Relaxed structures from a DFT study of these cases:
- B in place of one Ti atom 0.2 Å below the TiN(100) surface
- B in place of one Ti atom 2.2 Å below the TiN(100) surface
- B in place of one Ti atom 4.2 Å below the TiN(100) surface

They can include metastable forms, forms that only their symmetry keeps from distorting, and reference structures, such as a clean host or a free molecule. Many lattices were held, and may come from another functional. Learned potentials proposed many of the starting structures, and made any amorphous part.

A slab (1 B, 48 N and 47 Ti atoms), relaxed in rev-vdW-DF2 with the first 32 atoms held:
96
Lattice="8.4645 0 0 0 8.4645 0 0 0 24.1" pbc="T T F"
N 0 0 5.5
Ti 2.116 0 5.5
N 4.232 0 5.5
Ti 6.348 0 5.5
Ti 0 2.116 5.5
N 2.116 2.116 5.5
Ti 4.232 2.116 5.5
N 6.348 2.116 5.5
N 0 4.232 5.5
Ti 2.116 4.232 5.5
N 4.232 4.232 5.5
Ti 6.348 4.232 5.5
Ti 0 6.348 5.5
N 2.116 6.348 5.5
Ti 4.232 6.348 5.5
N 6.348 6.348 5.5
Ti 0 0 7.616
N 2.116 0 7.616
Ti 4.232 0 7.616
N 6.348 0 7.616
N 0 2.116 7.616
Ti 2.116 2.116 7.616
N 4.232 2.116 7.616
Ti 6.348 2.116 7.616
Ti 0 4.232 7.616
N 2.116 4.232 7.616
Ti 4.232 4.232 7.616
N 6.348 4.232 7.616
N 0 6.348 7.616
Ti 2.116 6.348 7.616
N 4.232 6.348 7.616
Ti 6.348 6.348 7.616
Ti 2.119 0.001 9.721
N 4.232 0 9.745
N 8.463 0.002 9.738
Ti -0.001 2.114 9.714
N 2.116 2.117 9.737
Ti 4.232 2.114 9.721
N 6.348 2.117 9.732
N 0.002 4.231 9.73
Ti 2.119 4.233 9.715
N 4.23 4.234 9.738
Ti 6.345 4.236 9.738
N 2.115 6.349 9.732
N 6.349 6.348 9.736
Ti 4.237 6.352 9.737
Ti 8.461 6.351 9.738
Ti 6.345 8.459 9.737
N 2.116 0.002 11.816
N 4.231 2.116 11.816
N 8.462 2.113 11.803
Ti 0.008 4.225 11.848
N 2.119 4.235 11.803
N 6.347 4.234 11.799
Ti 6.358 6.339 11.831
N 4.241 6.353 11.839
N 8.463 6.35 11.799
N 6.344 8.456 11.839
Ti 8.454 0.005 11.87
Ti 2.117 2.115 11.868
Ti 6.344 2.122 11.86
Ti 4.228 4.243 11.87
Ti 2.111 6.353 11.86
Ti 4.237 8.46 11.886
Ti 4.238 2.134 13.922
Ti 8.444 2.11 13.898
N 0.015 4.218 13.935
Ti 6.334 4.229 13.86
Ti 2.122 4.253 13.898
Ti 0.003 6.363 13.86
Ti 2.099 8.459 13.922
N 4.218 0.015 13.99
N 8.447 0.007 13.971
N 2.111 2.121 13.965
N 6.335 2.126 13.966
N 4.225 4.25 13.971
N 2.107 6.362 13.966
Ti 4.247 6.369 13.96
Ti 6.328 8.45 13.96
N 6.372 6.325 14.252
B 6.893 5.804 15.634
Ti 8.376 0.09 15.944
Ti 2.12 2.113 15.931
Ti 6.305 2.169 15.939
Ti 0.09 4.143 15.905
Ti 4.143 4.321 15.944
Ti 2.063 6.392 15.939
Ti 4.228 0.005 15.96
N 6.397 4.456 16.035
N 8.241 6.3 16.035
N 6.313 0.191 16.059
N 8.438 2.126 16.116
N 4.243 2.174 16.124
N 2.106 4.259 16.116
N 4.041 6.384 16.059
N 2.058 8.454 16.124

A slab (1 B, 48 N and 47 Ti atoms), relaxed in rev-vdW-DF2 with the first 32 atoms held:
96
Lattice="8.4645 0 0 0 8.4645 0 0 0 24.1" pbc="T T F"
N 0 0 5.5
Ti 2.116 0 5.5
N 4.232 0 5.5
Ti 6.348 0 5.5
Ti 0 2.116 5.5
N 2.116 2.116 5.5
Ti 4.232 2.116 5.5
N 6.348 2.116 5.5
N 0 4.232 5.5
Ti 2.116 4.232 5.5
N 4.232 4.232 5.5
Ti 6.348 4.232 5.5
Ti 0 6.348 5.5
N 2.116 6.348 5.5
Ti 4.232 6.348 5.5
N 6.348 6.348 5.5
Ti 0 0 7.616
N 2.116 0 7.616
Ti 4.232 0 7.616
N 6.348 0 7.616
N 0 2.116 7.616
Ti 2.116 2.116 7.616
N 4.232 2.116 7.616
Ti 6.348 2.116 7.616
Ti 0 4.232 7.616
N 2.116 4.232 7.616
Ti 4.232 4.232 7.616
N 6.348 4.232 7.616
N 0 6.348 7.616
Ti 2.116 6.348 7.616
N 4.232 6.348 7.616
Ti 6.348 6.348 7.616
N 4.233 -0.001 9.741
Ti 6.348 0.004 9.726
N 8.463 0 9.741
Ti 0 2.114 9.716
N 2.118 2.115 9.74
Ti 4.234 2.115 9.722
N 6.349 2.118 9.737
N 0.001 4.231 9.738
Ti 2.118 4.232 9.716
N 4.233 4.233 9.741
Ti 6.349 4.229 9.736
Ti 0.003 6.348 9.736
N 2.115 6.348 9.737
Ti 4.228 6.349 9.726
N 6.346 6.35 9.706
Ti 2.117 8.463 9.722
N 0.001 2.111 11.809
N 4.237 2.116 11.817
N 2.121 4.231 11.809
N 6.351 4.236 11.819
N 4.234 6.349 11.825
Ti 6.354 6.343 11.798
N 8.46 6.345 11.819
N 2.116 8.459 11.817
N 6.347 8.463 11.825
Ti 0.002 0.002 11.875
Ti 4.229 0.004 11.874
Ti 2.123 2.109 11.877
Ti 6.346 2.124 11.871
Ti 0.012 4.221 11.868
Ti 4.23 4.23 11.875
Ti 2.108 6.35 11.87
Ti 4.258 2.13 13.922
Ti 8.452 2.102 13.905
Ti 2.13 4.245 13.905
Ti 6.358 4.315 13.893
Ti 8.381 6.339 13.893
Ti 4.305 6.354 13.943
N 6.339 6.357 13.916
Ti 2.102 8.439 13.922
Ti 6.342 8.391 13.942
N 4.228 0.003 13.976
N 2.129 2.103 13.962
N 6.349 2.131 13.975
N 0.019 4.212 13.967
N 4.242 4.245 13.98
N 2.1 6.347 13.974
N 8.452 8.455 13.98
Ti 2.159 2.073 15.931
Ti 6.311 2.109 15.943
Ti 0.181 4.05 15.925
Ti 2.123 6.385 15.943
Ti 4.25 8.447 15.943
Ti 8.403 0.081 15.953
Ti 4.151 4.293 15.953
N 6.339 0.152 16.053
N 0.009 2.076 16.128
N 4.272 2.139 16.128
N 2.155 4.223 16.128
N 4.08 6.358 16.053
N 2.092 8.425 16.128
N 6.415 4.408 16.212
N 8.289 6.281 16.212
B 7.09 5.606 16.268

A slab (1 B, 48 N and 47 Ti atoms), relaxed in rev-vdW-DF2 with the first 32 atoms held:
96
Lattice="8.4645 0 0 0 8.4645 0 0 0 24.1" pbc="T T F"
N 0 0 5.5
Ti 2.116 0 5.5
N 4.232 0 5.5
Ti 6.348 0 5.5
Ti 0 2.116 5.5
N 2.116 2.116 5.5
Ti 4.232 2.116 5.5
N 6.348 2.116 5.5
N 0 4.232 5.5
Ti 2.116 4.232 5.5
N 4.232 4.232 5.5
Ti 6.348 4.232 5.5
Ti 0 6.348 5.5
N 2.116 6.348 5.5
Ti 4.232 6.348 5.5
N 6.348 6.348 5.5
Ti 0 0 7.616
N 2.116 0 7.616
Ti 4.232 0 7.616
N 6.348 0 7.616
N 0 2.116 7.616
Ti 2.116 2.116 7.616
N 4.232 2.116 7.616
Ti 6.348 2.116 7.616
Ti 0 4.232 7.616
N 2.116 4.232 7.616
Ti 4.232 4.232 7.616
N 6.348 4.232 7.616
N 0 6.348 7.616
Ti 2.116 6.348 7.616
N 4.232 6.348 7.616
Ti 6.348 6.348 7.616
N 0 0.006 9.743
Ti 2.116 0 9.726
N 2.115 2.116 9.735
Ti 4.231 2.115 9.685
N 6.345 2.118 9.734
Ti 8.461 2.116 9.734
N 0.001 4.232 9.741
Ti 2.114 4.232 9.729
N 4.234 4.229 9.734
Ti 6.354 4.238 9.729
N 2.122 6.348 9.743
Ti 4.232 6.345 9.734
N 6.348 6.35 9.741
Ti 0.004 6.353 9.734
N 4.232 8.464 9.735
Ti 6.348 8.463 9.729
N 6.347 0.005 11.821
N 4.224 2.108 11.76
Ti 6.291 2.114 11.837
N 8.451 2.126 11.826
N 2.121 4.231 11.821
Ti 4.231 4.175 11.837
N 6.356 4.24 11.832
N 4.242 6.335 11.826
N 0.01 6.358 11.814
N 2.114 8.463 11.813
Ti 0 0.023 11.875
Ti 4.228 0.039 11.888
Ti 2.155 2.112 11.888
Ti 0.01 4.226 11.869
Ti 2.139 6.348 11.875
Ti 6.342 6.359 11.869
Ti 2.162 0.046 13.896
Ti 6.328 0.008 13.908
N 2.046 2.125 13.94
Ti 8.394 2.153 13.935
Ti 2.124 4.212 13.908
Ti 6.424 4.308 13.935
Ti 4.27 6.278 13.935
Ti 0.011 6.36 13.911
N 4.241 8.394 13.94
N 0.01 0.027 13.965
N 6.116 2.168 14.001
N 4.284 4 14.001
N 0.037 4.252 13.972
N 2.143 6.359 13.965
N 6.368 6.386 13.972
B 4.762 2.646 14.498
N 4.277 2.161 15.794
Ti 0.046 0.025 15.93
Ti 2.104 2.133 15.874
Ti 2.141 6.395 15.929
Ti 4.249 8.453 15.874
Ti 6.497 2.132 16.011
Ti 0.05 4.282 15.958
Ti 4.248 4.382 16.011
Ti 6.398 6.399 15.958
N 2.165 0.049 16.09
N 6.377 0.05 16.123
N 0.058 2.15 16.139
N 2.166 4.261 16.123
N 0.038 6.386 16.12
N 4.266 6.407 16.139
N 6.394 4.278 16.172

A slab (1 B, 48 N and 47 Ti atoms), relaxed in rev-vdW-DF2 with the first 32 atoms held:
96
Lattice="8.4645 0 0 0 8.4645 0 0 0 24.1" pbc="T T F"
N 0 0 5.5
Ti 2.116 0 5.5
N 4.232 0 5.5
Ti 6.348 0 5.5
Ti 0 2.116 5.5
N 2.116 2.116 5.5
Ti 4.232 2.116 5.5
N 6.348 2.116 5.5
N 0 4.232 5.5
Ti 2.116 4.232 5.5
N 4.232 4.232 5.5
Ti 6.348 4.232 5.5
Ti 0 6.348 5.5
N 2.116 6.348 5.5
Ti 4.232 6.348 5.5
N 6.348 6.348 5.5
Ti 0 0 7.616
N 2.116 0 7.616
Ti 4.232 0 7.616
N 6.348 0 7.616
N 0 2.116 7.616
Ti 2.116 2.116 7.616
N 4.232 2.116 7.616
Ti 6.348 2.116 7.616
Ti 0 4.232 7.616
N 2.116 4.232 7.616
Ti 4.232 4.232 7.616
N 6.348 4.232 7.616
N 0 6.348 7.616
Ti 2.116 6.348 7.616
N 4.232 6.348 7.616
Ti 6.348 6.348 7.616
N -0.001 0.003 9.734
Ti 2.117 0.001 9.709
Ti 6.351 0.014 9.715
N 2.113 2.121 9.716
Ti 4.233 2.117 9.705
Ti 8.454 2.124 9.728
N 0.001 4.237 9.739
Ti 2.131 4.235 9.715
Ti 6.34 4.223 9.725
N 2.119 6.348 9.734
Ti 4.24 6.338 9.728
N 6.353 6.349 9.739
Ti 8.463 6.347 9.726
N 4.237 8.461 9.716
N 6.336 2.119 9.75
N 4.235 4.22 9.75
N 6.356 0.016 11.813
Ti 2.044 2.136 11.774
N 8.46 2.128 11.812
N 2.132 4.24 11.813
N 6.36 4.244 11.823
N 4.244 6.344 11.812
N 0.01 6.358 11.815
Ti 4.252 8.393 11.774
N 2.112 8.46 11.793
Ti 0.002 0.014 11.853
Ti 6.406 2.139 11.906
Ti 0.012 4.236 11.869
Ti 4.255 4.29 11.905
Ti 2.13 6.351 11.853
Ti 6.352 6.361 11.869
N 4.21 2.094 12.048
B 3.739 1.623 13.376
Ti 6.398 0.076 13.922
N 4.234 0.298 13.922
Ti 0.083 2.131 13.905
N 2.414 2.118 13.922
Ti 6.345 4.229 13.925
Ti 2.192 4.282 13.922
Ti 0.038 6.386 13.919
Ti 4.247 6.432 13.905
Ti 2.084 8.433 13.914
N 0.014 0.034 13.961
N 6.447 2.156 13.97
N 0.04 4.251 13.965
N 4.272 4.331 13.97
N 2.15 6.363 13.961
N 6.366 6.389 13.965
Ti 0.037 0.063 15.943
Ti 4.279 0.128 15.946
Ti 2.243 2.163 15.946
Ti 6.353 2.166 15.922
Ti 0.047 4.239 15.929
Ti 4.281 4.237 15.922
Ti 2.179 6.386 15.943
Ti 6.355 6.395 15.929
N 2.156 0.04 16.096
N 6.383 0.048 16.094
N 0.06 2.154 16.091
N 2.164 4.267 16.094
N 6.397 4.281 16.089
N 0.036 6.385 16.1
N 4.27 6.409 16.091
N 4.279 2.163 16.247

A slab (1 B, 48 N and 47 Ti atoms), relaxed in rev-vdW-DF2 with the first 32 atoms held:
96
Lattice="8.4645 0 0 0 8.4645 0 0 0 24.1" pbc="T T F"
N 0 0 5.5
Ti 2.116 0 5.5
N 4.232 0 5.5
Ti 6.348 0 5.5
Ti 0 2.116 5.5
N 2.116 2.116 5.5
Ti 4.232 2.116 5.5
N 6.348 2.116 5.5
N 0 4.232 5.5
Ti 2.116 4.232 5.5
N 4.232 4.232 5.5
Ti 6.348 4.232 5.5
Ti 0 6.348 5.5
N 2.116 6.348 5.5
Ti 4.232 6.348 5.5
N 6.348 6.348 5.5
Ti 0 0 7.616
N 2.116 0 7.616
Ti 4.232 0 7.616
N 6.348 0 7.616
N 0 2.116 7.616
Ti 2.116 2.116 7.616
N 4.232 2.116 7.616
Ti 6.348 2.116 7.616
Ti 0 4.232 7.616
N 2.116 4.232 7.616
Ti 4.232 4.232 7.616
N 6.348 4.232 7.616
N 0 6.348 7.616
Ti 2.116 6.348 7.616
N 4.232 6.348 7.616
Ti 6.348 6.348 7.616
N 0.012 0.005 9.737
N 4.241 0.008 9.743
Ti 6.355 0.004 9.734
Ti 0.008 2.113 9.708
N 2.125 2.117 9.739
Ti 4.236 2.123 9.734
N 6.356 2.124 9.736
Ti 2.137 4.16 9.651
N 4.238 4.244 9.737
Ti 6.345 4.24 9.708
N 8.459 4.227 9.725
N 6.349 6.357 9.739
Ti 8.392 6.37 9.651
Ti 2.134 0.05 9.77
Ti 4.283 6.366 9.77
N 2.095 6.327 9.95
B 1.615 5.847 11.282
N 6.385 0.008 11.811
N 2.152 0.107 11.825
N 0.019 2.125 11.81
N 4.241 2.153 11.811
N 6.357 4.251 11.81
N 2.103 4.519 11.785
N 0.286 6.336 11.785
N 4.339 6.384 11.825
Ti 0.083 0.048 11.862
Ti 6.363 2.131 11.867
Ti 2.136 2.191 11.872
Ti 8.418 4.185 11.868
Ti 4.28 4.315 11.862
Ti 6.423 6.369 11.872
Ti 4.213 8.445 11.857
Ti 2.151 0.016 13.887
Ti 6.391 0.005 13.894
Ti 0.049 2.143 13.911
Ti 4.237 2.159 13.894
Ti 2.147 4.301 13.933
Ti 6.376 4.281 13.911
Ti 0.069 6.379 13.933
Ti 4.248 6.384 13.887
N 0.04 0.029 13.963
N 4.268 0.035 13.962
N 6.374 2.142 13.966
N 2.144 2.16 13.953
N 0.025 4.257 13.968
N 4.262 4.272 13.963
N 6.392 6.376 13.953
N 2.16 6.392 14.072
Ti 0.035 0.037 15.938
Ti 4.268 0.036 15.935
Ti 6.377 2.144 15.93
Ti 2.152 2.158 15.928
Ti 0.026 4.258 15.942
Ti 4.269 4.267 15.938
Ti 6.39 6.384 15.928
Ti 2.149 6.381 16.02
N 2.152 0.028 16.104
N 6.379 0.028 16.1
N 0.034 2.146 16.108
N 4.261 2.146 16.1
N 2.15 4.277 16.115
N 6.378 4.266 16.108
N 0.045 6.382 16.115
N 4.26 6.384 16.104

A slab (1 B, 48 N and 47 Ti atoms), relaxed in rev-vdW-DF2 with the first 32 atoms held:
96
Lattice="8.4645 0 0 0 8.4645 0 0 0 24.1" pbc="T T F"
N 0 0 5.5
Ti 2.116 0 5.5
N 4.232 0 5.5
Ti 6.348 0 5.5
Ti 0 2.116 5.5
N 2.116 2.116 5.5
Ti 4.232 2.116 5.5
N 6.348 2.116 5.5
N 0 4.232 5.5
Ti 2.116 4.232 5.5
N 4.232 4.232 5.5
Ti 6.348 4.232 5.5
Ti 0 6.348 5.5
N 2.116 6.348 5.5
Ti 4.232 6.348 5.5
N 6.348 6.348 5.5
Ti 0 0 7.616
N 2.116 0 7.616
Ti 4.232 0 7.616
N 6.348 0 7.616
N 0 2.116 7.616
Ti 2.116 2.116 7.616
N 4.232 2.116 7.616
Ti 6.348 2.116 7.616
Ti 0 4.232 7.616
N 2.116 4.232 7.616
Ti 4.232 4.232 7.616
N 6.348 4.232 7.616
N 0 6.348 7.616
Ti 2.116 6.348 7.616
N 4.232 6.348 7.616
Ti 6.348 6.348 7.616
N 4.235 0.002 9.733
Ti 0.005 2.107 9.718
N 2.109 2.134 9.749
Ti 4.214 2.119 9.733
N 6.341 2.109 9.736
N 4.225 4.236 9.738
Ti 6.34 4.237 9.718
N 8.456 4.224 9.741
Ti 2.114 4.29 9.697
Ti 0.057 6.346 9.697
N 6.366 6.341 9.749
N 2.127 6.359 9.674
Ti 6.351 8.446 9.733
N 0.004 8.457 9.738
Ti 4.194 6.352 9.765
Ti 2.119 8.426 9.765
N 2.115 0.077 11.808
N 4.205 2.121 11.81
N 8.449 2.088 11.814
N 6.32 4.216 11.814
N 4.309 6.348 11.808
Ti 4.185 8.418 11.845
N 6.354 8.437 11.81
Ti 0.044 0.017 11.857
Ti 6.326 2.094 11.861
Ti 2.1 2.154 11.867
Ti 8.372 4.14 11.869
Ti 4.249 4.276 11.857
N 2.067 4.476 11.857
N 0.244 6.299 11.857
Ti 6.387 6.333 11.867
B 1.563 5.795 12.366
N 2.044 6.276 13.725
Ti 2.096 0.007 13.865
Ti 4.183 2.086 13.898
Ti 8.449 2.076 13.924
Ti 6.308 4.216 13.924
Ti 4.24 6.328 13.865
N 4.202 8.435 13.943
Ti 6.319 8.415 13.898
N 2.086 2.069 13.96
N 6.315 2.082 13.969
Ti 2.087 4.125 13.986
N 4.198 4.207 13.962
N 8.414 4.181 13.99
N 6.302 6.318 13.96
Ti 8.358 6.319 13.986
N 8.439 8.43 13.962
Ti 2.084 2.08 15.947
Ti 6.304 2.071 15.938
Ti 4.188 4.211 15.937
Ti 2.056 6.288 15.861
Ti 6.313 6.316 15.947
Ti 4.177 8.409 15.915
Ti 8.444 8.42 15.937
Ti 8.42 4.188 15.959
N 4.196 2.069 16.1
N 8.423 2.067 16.12
N 2.081 4.195 16.131
N 6.3 4.19 16.12
N 4.169 6.312 16.069
N 8.428 6.313 16.131
N 2.08 8.401 16.069
N 6.301 8.428 16.1
